Relaxed structures from a DFT study of Ni(CH3N(CH3)CH2C(CH3)O)(dmap) adsorbed on Al/Ni-terminated NiAl(110)

They can include metastable forms and reference structures, such as a clean host or a free molecule. Learned potentials proposed many of the starting structures, and made any amorphous part.

A slab (Al56C10H23N2Ni57O2), relaxed in rev-vdW-DF2 with the first 56 atoms held:
150
Lattice="14.112 0 0 -4.704 11.6418 0 0 0 25" pbc="T T F"
Ni 0 0 6
Ni 7.056 0 6
Al 4.704 0.832 6
Al 11.76 0.832 6
Ni 2.352 1.663 6
Ni 9.408 1.663 6
Al 0 2.495 6
Al 7.056 2.495 6
Ni 4.704 3.326 6
Ni 11.76 3.326 6
Al 2.352 4.158 6
Al 9.408 4.158 6
Ni 0 4.989 6
Ni 7.056 4.989 6
Al -2.352 5.821 6
Al 4.704 5.821 6
Ni 2.352 6.652 6
Ni 9.408 6.652 6
Al 0 7.484 6
Al 7.056 7.484 6
Ni -2.352 8.316 6
Ni 4.704 8.316 6
Al 2.352 9.147 6
Al 9.408 9.147 6
Ni 0 9.979 6
Ni 7.056 9.979 6
Al -2.352 10.81 6
Al 4.704 10.81 6
Ni 3.528 0 8.037
Ni 10.584 0 8.037
Al 1.176 0.832 8.037
Al 8.232 0.832 8.037
Ni 5.88 1.663 8.037
Ni 12.936 1.663 8.037
Al 3.528 2.495 8.037
Al 10.584 2.495 8.037
Ni 1.176 3.326 8.037
Ni 8.232 3.326 8.037
Al -1.176 4.158 8.037
Al 5.88 4.158 8.037
Ni 3.528 4.989 8.037
Ni 10.584 4.989 8.037
Al 1.176 5.821 8.037
Al 8.232 5.821 8.037
Ni -1.176 6.652 8.037
Ni 5.88 6.652 8.037
Al 3.528 7.484 8.037
Al 10.584 7.484 8.037
Ni 1.176 8.316 8.037
Ni 8.232 8.316 8.037
Al -1.176 9.147 8.037
Al 5.88 9.147 8.037
Ni -3.528 9.979 8.037
Ni 3.528 9.979 8.037
Al 1.176 10.81 8.037
Al 8.232 10.81 8.037
Ni 7.041 -0.001 10.027
Ni 2.379 1.69 10.015
Ni 4.71 3.324 10.046
Ni 0.012 5.004 10.032
Ni 7.059 4.978 10.039
Ni 2.349 6.657 10.046
Ni 4.69 8.295 10.028
Ni 0.006 9.986 10.036
Al -2.336 10.816 10.048
Al 4.663 10.782 10.008
Ni 14.095 0.001 10.07
Al 4.712 0.838 10.057
Al 11.776 0.848 10.127
Ni 9.429 1.663 10.066
Al 0.007 2.51 10.068
Al 7.062 2.495 10.069
Ni 11.768 3.291 10.11
Al 2.37 4.176 10.053
Al 9.418 4.155 10.068
Al -2.349 5.813 10.075
Al 4.704 5.812 10.068
Ni 9.424 6.668 10.091
Al -0.007 7.496 10.063
Al 7.047 7.471 10.067
Ni -2.387 8.316 10.112
Al 2.34 9.14 10.066
Al 9.393 9.144 10.068
Ni 7.046 9.987 10.069
Ni 5.742 11.559 11.891
Ni 3.565 0.025 11.981
Ni 5.867 1.666 11.993
Ni 8.267 3.31 11.995
Ni 1.238 3.379 11.966
Ni 3.532 4.994 12.004
Ni 10.584 4.959 12.001
Ni 5.859 6.62 12
Ni -1.169 6.679 11.986
Ni 1.172 8.321 12
Ni 8.182 8.306 11.984
Ni -3.548 10.033 11.955
Ni 3.505 9.969 11.982
Al 8.177 0.827 12.128
Al 1.247 0.855 12.052
Ni 13.053 1.688 12.122
Al 3.547 2.51 12.207
Al 5.898 4.147 12.198
Al -1.153 4.192 12.155
Al 1.176 5.838 12.205
Al 8.227 5.797 12.169
Al 3.518 7.48 12.201
Al 5.827 9.097 12.154
Al -1.17 9.185 12.171
Al 1.177 10.81 12.205
Al 8.152 10.822 12.207
Al 10.617 2.425 12.396
Al 10.589 7.484 12.382
C 13.219 0.961 14.048
O 8.14 11.162 14.032
Ni 9.291 9.585 14.076
O 10.413 8.056 14.154
H 1.211 0.407 14.389
H 5.698 11.545 14.479
N 10.826 1.985 14.551
H 8.984 0.954 14.774
C 0.44 1.086 14.798
H 0.832 2.113 14.766
C 12.259 1.79 14.919
H 10.836 4.068 14.93
H -2.047 6.077 14.894
C 10.049 0.804 14.998
H 12.714 2.792 14.962
H 7.578 7.353 14.968
H 9.24 3.287 15.06
H 9.595 6.405 15.114
C 10.311 3.17 15.281
C 10.293 7.239 15.334
H 6.58 8.754 15.381
C -2.455 6.684 15.715
C 7.394 8.11 15.741
H 0.311 0.789 15.859
H -1.75 7.508 15.904
H 12.266 1.383 15.956
N 8.597 8.933 15.964
H 10.169 0.678 16.091
H 10.458 3.045 16.37
C 9.733 8.121 16.442
H 7.497 10.633 16.511
H 11.583 6.06 16.62
H 7.079 7.615 16.681
H 10.522 8.82 16.763
C 8.284 9.994 16.93
H 9.178 10.605 17.113
H 9.438 7.503 17.314
H 7.936 9.566 17.891

A slab (Al56C10H23N2Ni57O2), relaxed in rev-vdW-DF2 with the first 56 atoms held:
150
Lattice="14.112 0 0 -4.704 11.6418 0 0 0 25" pbc="T T F"
Ni 0 0 6
Ni 7.056 0 6
Al 4.704 0.832 6
Al 11.76 0.832 6
Ni 2.352 1.663 6
Ni 9.408 1.663 6
Al 0 2.495 6
Al 7.056 2.495 6
Ni 4.704 3.326 6
Ni 11.76 3.326 6
Al 2.352 4.158 6
Al 9.408 4.158 6
Ni 0 4.989 6
Ni 7.056 4.989 6
Al -2.352 5.821 6
Al 4.704 5.821 6
Ni 2.352 6.652 6
Ni 9.408 6.652 6
Al 0 7.484 6
Al 7.056 7.484 6
Ni -2.352 8.316 6
Ni 4.704 8.316 6
Al 2.352 9.147 6
Al 9.408 9.147 6
Ni 0 9.979 6
Ni 7.056 9.979 6
Al -2.352 10.81 6
Al 4.704 10.81 6
Ni 3.528 0 8.037
Ni 10.584 0 8.037
Al 1.176 0.832 8.037
Al 8.232 0.832 8.037
Ni 5.88 1.663 8.037
Ni 12.936 1.663 8.037
Al 3.528 2.495 8.037
Al 10.584 2.495 8.037
Ni 1.176 3.326 8.037
Ni 8.232 3.326 8.037
Al -1.176 4.158 8.037
Al 5.88 4.158 8.037
Ni 3.528 4.989 8.037
Ni 10.584 4.989 8.037
Al 1.176 5.821 8.037
Al 8.232 5.821 8.037
Ni -1.176 6.652 8.037
Ni 5.88 6.652 8.037
Al 3.528 7.484 8.037
Al 10.584 7.484 8.037
Ni 1.176 8.316 8.037
Ni 8.232 8.316 8.037
Al -1.176 9.147 8.037
Al 5.88 9.147 8.037
Ni -3.528 9.979 8.037
Ni 3.528 9.979 8.037
Al 1.176 10.81 8.037
Al 8.232 10.81 8.037
Al 4.712 0.839 10.046
Ni 4.725 3.335 10.017
Ni 11.789 3.307 10.045
Al 2.367 4.169 10.03
Ni -0.003 5.004 10.031
Ni 7.064 4.977 10.032
Al 4.699 5.821 10.039
Ni 2.331 6.649 10.017
Ni 9.411 6.652 10.024
Ni -2.354 8.312 10.031
Al 2.332 9.139 10.038
Ni -0.004 9.986 10.037
Ni 2.346 11.636 10.034
Ni 14.106 0 10.102
Al 11.757 0.809 10.141
Ni 9.42 1.638 10.058
Ni 2.33 1.655 10.095
Al 0.014 2.499 10.078
Al 7.065 2.491 10.064
Al 9.42 4.155 10.066
Al -2.351 5.818 10.071
Al -0.012 7.489 10.069
Al 7.05 7.479 10.053
Ni 4.714 8.333 10.062
Al 9.406 9.154 10.07
Al -2.358 10.809 10.069
Al 4.709 10.809 10.089
Ni 7.041 9.986 10.186
Ni 1.239 3.429 11.94
Ni 5.867 6.61 11.948
Ni 3.453 9.951 11.944
Ni 3.564 0.004 11.957
Ni 5.879 1.663 11.987
Ni 13.002 1.71 12.028
Ni 8.238 3.325 11.989
Ni 3.532 4.994 11.972
Ni 10.592 5.003 11.997
Ni -1.185 6.671 11.999
Ni 1.159 8.329 11.988
Ni 8.207 8.296 11.958
Ni -3.525 9.992 11.993
Al 3.586 2.526 12.099
Al 10.593 2.524 12.115
Al 3.49 7.457 12.088
Ni 10.47 0.02 12.166
Al 8.182 0.834 12.163
Al -1.163 4.181 12.188
Al 5.892 4.153 12.187
Al 8.234 5.816 12.175
Al 1.172 5.857 12.2
Al 10.567 7.499 12.187
Al -1.186 9.161 12.19
Al 1.162 10.813 12.209
Al 1.282 0.882 12.339
Al 8.224 10.785 12.315
Al 5.793 9.073 12.361
O 1.317 1.553 14.131
O 7.667 11.053 14.111
C 6.275 11.5 14.13
Ni 13.835 0.564 14.176
H 11.522 1.937 14.526
N 5.626 9.043 14.524
H 3.526 8.728 14.634
H 3.713 2.821 14.748
H 7.736 8.868 14.737
H 4.526 7.247 14.78
H 6.827 7.337 14.832
H 2.938 0.486 14.891
C 10.863 1.156 14.935
H 9.829 1.535 14.934
H -2.872 10.25 14.945
C 5.492 10.466 14.939
H 4.428 10.733 14.866
C 4.45 8.309 15.055
C 6.826 8.397 15.119
C 2.239 1.284 15.213
H 9.761 9.414 15.444
C 3.023 2.54 15.557
H 2.336 3.383 15.726
C -3.602 10.151 15.759
H 11.162 0.988 15.99
H 5.786 10.526 16.011
N -4.266 11.443 16.02
H 4.427 8.398 16.157
H 6.785 8.484 16.221
C 1.414 0.835 16.408
H 3.628 2.373 16.464
H -3.09 9.786 16.673
H 8.082 10.551 16.73
H 0.846 1.701 16.785
C 8.837 11.27 17.072
H 2.073 0.469 17.222
H 13.051 0.589 17.278
H 9.299 10.893 18.006

A slab (Al56C10H23N2Ni57O2), relaxed in rev-vdW-DF2 with the first 56 atoms held:
150
Lattice="14.112 0 0 -4.704 11.6418 0 0 0 25" pbc="T T F"
Ni 0 0 6
Ni 7.056 0 6
Al 4.704 0.832 6
Al 11.76 0.832 6
Ni 2.352 1.663 6
Ni 9.408 1.663 6
Al 0 2.495 6
Al 7.056 2.495 6
Ni 4.704 3.326 6
Ni 11.76 3.326 6
Al 2.352 4.158 6
Al 9.408 4.158 6
Ni 0 4.989 6
Ni 7.056 4.989 6
Al -2.352 5.821 6
Al 4.704 5.821 6
Ni 2.352 6.652 6
Ni 9.408 6.652 6
Al 0 7.484 6
Al 7.056 7.484 6
Ni -2.352 8.316 6
Ni 4.704 8.316 6
Al 2.352 9.147 6
Al 9.408 9.147 6
Ni 0 9.979 6
Ni 7.056 9.979 6
Al -2.352 10.81 6
Al 4.704 10.81 6
Ni 3.528 0 8.037
Ni 10.584 0 8.037
Al 1.176 0.832 8.037
Al 8.232 0.832 8.037
Ni 5.88 1.663 8.037
Ni 12.936 1.663 8.037
Al 3.528 2.495 8.037
Al 10.584 2.495 8.037
Ni 1.176 3.326 8.037
Ni 8.232 3.326 8.037
Al -1.176 4.158 8.037
Al 5.88 4.158 8.037
Ni 3.528 4.989 8.037
Ni 10.584 4.989 8.037
Al 1.176 5.821 8.037
Al 8.232 5.821 8.037
Ni -1.176 6.652 8.037
Ni 5.88 6.652 8.037
Al 3.528 7.484 8.037
Al 10.584 7.484 8.037
Ni 1.176 8.316 8.037
Ni 8.232 8.316 8.037
Al -1.176 9.147 8.037
Al 5.88 9.147 8.037
Ni -3.528 9.979 8.037
Ni 3.528 9.979 8.037
Al 1.176 10.81 8.037
Al 8.232 10.81 8.037
Al 4.712 0.839 10.046
Ni 4.725 3.335 10.018
Ni 11.789 3.307 10.046
Al 2.367 4.169 10.029
Ni -0.003 5.004 10.03
Ni 7.064 4.977 10.032
Al 4.699 5.821 10.039
Ni 2.331 6.649 10.017
Ni 9.411 6.652 10.024
Ni -2.354 8.312 10.031
Al 2.332 9.139 10.038
Ni -0.004 9.985 10.036
Ni 2.345 11.636 10.034
Ni 14.106 0 10.102
Al 11.758 0.809 10.142
Ni 9.42 1.638 10.058
Ni 2.33 1.654 10.094
Al 0.013 2.499 10.076
Al 7.065 2.491 10.064
Al 9.42 4.155 10.066
Al -2.351 5.818 10.071
Al -0.012 7.489 10.069
Al 7.05 7.479 10.053
Ni 4.714 8.333 10.062
Al 9.405 9.154 10.07
Al -2.359 10.809 10.069
Al 4.709 10.81 10.088
Ni 7.041 9.987 10.185
Ni 1.237 3.429 11.938
Ni 5.867 6.611 11.949
Ni 3.453 9.951 11.944
Ni 3.564 0.004 11.956
Ni 5.878 1.664 11.987
Ni 13.006 1.71 12.029
Ni 8.237 3.325 11.989
Ni 3.531 4.994 11.972
Ni 10.592 5.003 11.998
Ni -1.186 6.672 11.999
Ni 1.158 8.329 11.988
Ni 8.206 8.296 11.958
Ni -3.526 9.993 11.994
Al 3.584 2.526 12.1
Al 10.594 2.524 12.115
Al 3.489 7.457 12.088
Ni 10.468 0.021 12.166
Al 8.181 0.834 12.162
Al -1.163 4.181 12.188
Al 5.891 4.153 12.187
Al 8.234 5.816 12.175
Al 1.171 5.857 12.2
Al 10.566 7.5 12.188
Al -1.187 9.161 12.19
Al 1.162 10.813 12.208
Al 1.283 0.884 12.342
Al 8.222 10.785 12.316
Al 5.792 9.074 12.361
O 1.325 1.537 14.138
O 7.663 11.053 14.112
C 6.271 11.502 14.13
Ni 13.836 0.557 14.18
H 11.524 1.938 14.528
N 5.62 9.046 14.525
H 3.519 8.733 14.632
H 3.75 2.758 14.74
H 7.73 8.869 14.738
H 4.519 7.251 14.781
H 6.819 7.34 14.835
H 2.93 0.44 14.89
C 10.861 1.158 14.935
H 9.828 1.54 14.931
C 5.487 10.47 14.939
H 4.423 10.738 14.865
H -2.904 10.221 14.96
C 4.443 8.313 15.055
C 6.819 8.4 15.121
C 2.247 1.252 15.214
H 9.717 9.41 15.468
C 3.056 2.494 15.552
H 2.386 3.351 15.718
C -3.633 10.138 15.776
H 11.156 0.988 15.991
H 5.779 10.53 16.011
N -4.278 11.441 16.029
H 4.419 8.403 16.156
H 6.778 8.488 16.223
C 1.42 0.819 16.413
H 3.66 2.321 16.458
H -3.125 9.771 16.691
H 8.058 10.58 16.745
H 0.866 1.695 16.79
C 8.822 11.29 17.082
H 2.075 0.444 17.227
H 13.051 0.617 17.282
H 9.278 10.913 18.018

A slab (Al56C10H23N2Ni57O2), relaxed in rev-vdW-DF2 with the first 56 atoms held:
150
Lattice="14.112 0 0 -4.704 11.6418 0 0 0 25" pbc="T T F"
Ni 0 0 6
Ni 7.056 0 6
Al 4.704 0.832 6
Al 11.76 0.832 6
Ni 2.352 1.663 6
Ni 9.408 1.663 6
Al 0 2.495 6
Al 7.056 2.495 6
Ni 4.704 3.326 6
Ni 11.76 3.326 6
Al 2.352 4.158 6
Al 9.408 4.158 6
Ni 0 4.989 6
Ni 7.056 4.989 6
Al -2.352 5.821 6
Al 4.704 5.821 6
Ni 2.352 6.652 6
Ni 9.408 6.652 6
Al 0 7.484 6
Al 7.056 7.484 6
Ni -2.352 8.316 6
Ni 4.704 8.316 6
Al 2.352 9.147 6
Al 9.408 9.147 6
Ni 0 9.979 6
Ni 7.056 9.979 6
Al -2.352 10.81 6
Al 4.704 10.81 6
Ni 3.528 0 8.037
Ni 10.584 0 8.037
Al 1.176 0.832 8.037
Al 8.232 0.832 8.037
Ni 5.88 1.663 8.037
Ni 12.936 1.663 8.037
Al 3.528 2.495 8.037
Al 10.584 2.495 8.037
Ni 1.176 3.326 8.037
Ni 8.232 3.326 8.037
Al -1.176 4.158 8.037
Al 5.88 4.158 8.037
Ni 3.528 4.989 8.037
Ni 10.584 4.989 8.037
Al 1.176 5.821 8.037
Al 8.232 5.821 8.037
Ni -1.176 6.652 8.037
Ni 5.88 6.652 8.037
Al 3.528 7.484 8.037
Al 10.584 7.484 8.037
Ni 1.176 8.316 8.037
Ni 8.232 8.316 8.037
Al -1.176 9.147 8.037
Al 5.88 9.147 8.037
Ni -3.528 9.979 8.037
Ni 3.528 9.979 8.037
Al 1.176 10.81 8.037
Al 8.232 10.81 8.037
Ni 0.014 0.013 10.025
Ni 7.045 0.006 10.019
Al 11.771 0.831 10.047
Ni 2.353 1.664 10.048
Ni 9.406 1.668 10.027
Ni 4.69 3.33 10.028
Ni 11.77 3.318 10.029
Al 9.409 4.147 10.05
Al 2.344 4.152 10.05
Ni 0.006 4.984 10.021
Al -0.005 7.481 10.042
Al 2.344 9.143 10.044
Al 9.42 9.161 10.05
Ni -0.011 9.979 10.027
Al 4.701 0.835 10.071
Al 0.003 2.496 10.07
Al 7.043 2.489 10.056
Ni 7.053 4.993 10.062
Al -2.338 5.822 10.05
Al 4.721 5.837 10.13
Ni 2.374 6.657 10.069
Ni 9.438 6.66 10.07
Al 7.036 7.472 10.096
Ni -2.368 8.31 10.077
Ni 7.041 9.951 10.094
Al -2.344 10.817 10.052
Al 4.702 10.813 10.076
Ni 4.699 8.308 10.201
Ni 10.633 4.96 11.928
Ni 1.143 8.32 11.947
Ni 8.262 8.36 11.94
Ni 3.451 9.979 11.949
Ni 3.516 0.005 11.995
Ni 10.612 0.073 11.965
Ni 5.879 1.65 11.995
Ni 12.935 1.671 11.99
Ni 1.175 3.317 11.995
Ni 8.219 3.286 11.973
Ni 3.474 4.946 11.972
Ni -1.178 6.665 11.969
Ni -3.497 10.007 11.964
Al 5.859 4.12 12.148
Al 8.304 5.75 12.114
Al 1.146 5.809 12.142
Ni 5.958 6.613 12.143
Al 8.257 10.832 12.146
Al 1.171 0.836 12.201
Al 8.232 0.812 12.18
Al 3.528 2.483 12.198
Al 10.584 2.513 12.186
Al -1.16 4.162 12.19
Al -1.176 9.162 12.177
Al 1.154 10.813 12.178
Al 5.832 9.255 12.299
Al 3.468 7.463 12.371
Al 10.584 7.495 12.408
O 6.387 7.225 14.096
Ni 8.259 7.155 14.067
O 10.151 7.354 14.214
C 5.86 8.57 14.264
N 3.521 7.496 14.532
H 1.884 8.848 14.649
H 3.089 5.431 14.736
H 10.882 5.471 14.712
H -1.314 7.012 14.719
H 7.785 9.499 14.734
H 9.042 4.318 14.83
H 4.831 5.842 14.766
H 1.452 7.13 14.847
H 4.052 9.499 14.902
C 4.521 8.505 14.996
C 3.836 6.154 15.095
C 2.202 7.895 15.091
C 6.755 9.46 15.128
H 6.369 10.494 15.129
H 7.318 4.391 15.238
C 10.759 6.471 15.178
C 8.328 4.608 15.611
C -1.99 7.002 15.588
N 8.438 6.048 15.913
H -2.075 8.028 15.977
H 4.684 8.311 16.081
H 3.8 6.206 16.198
H 2.284 7.99 16.188
H 6.793 9.112 16.178
H -1.544 6.356 16.362
C 9.803 6.4 16.357
H 8.515 4.005 16.523
H 6.446 6.216 16.558
H 9.756 7.397 16.824
C 7.455 6.387 16.952
H 10.168 5.677 17.114
H 7.554 7.444 17.229
H 7.606 5.763 17.855
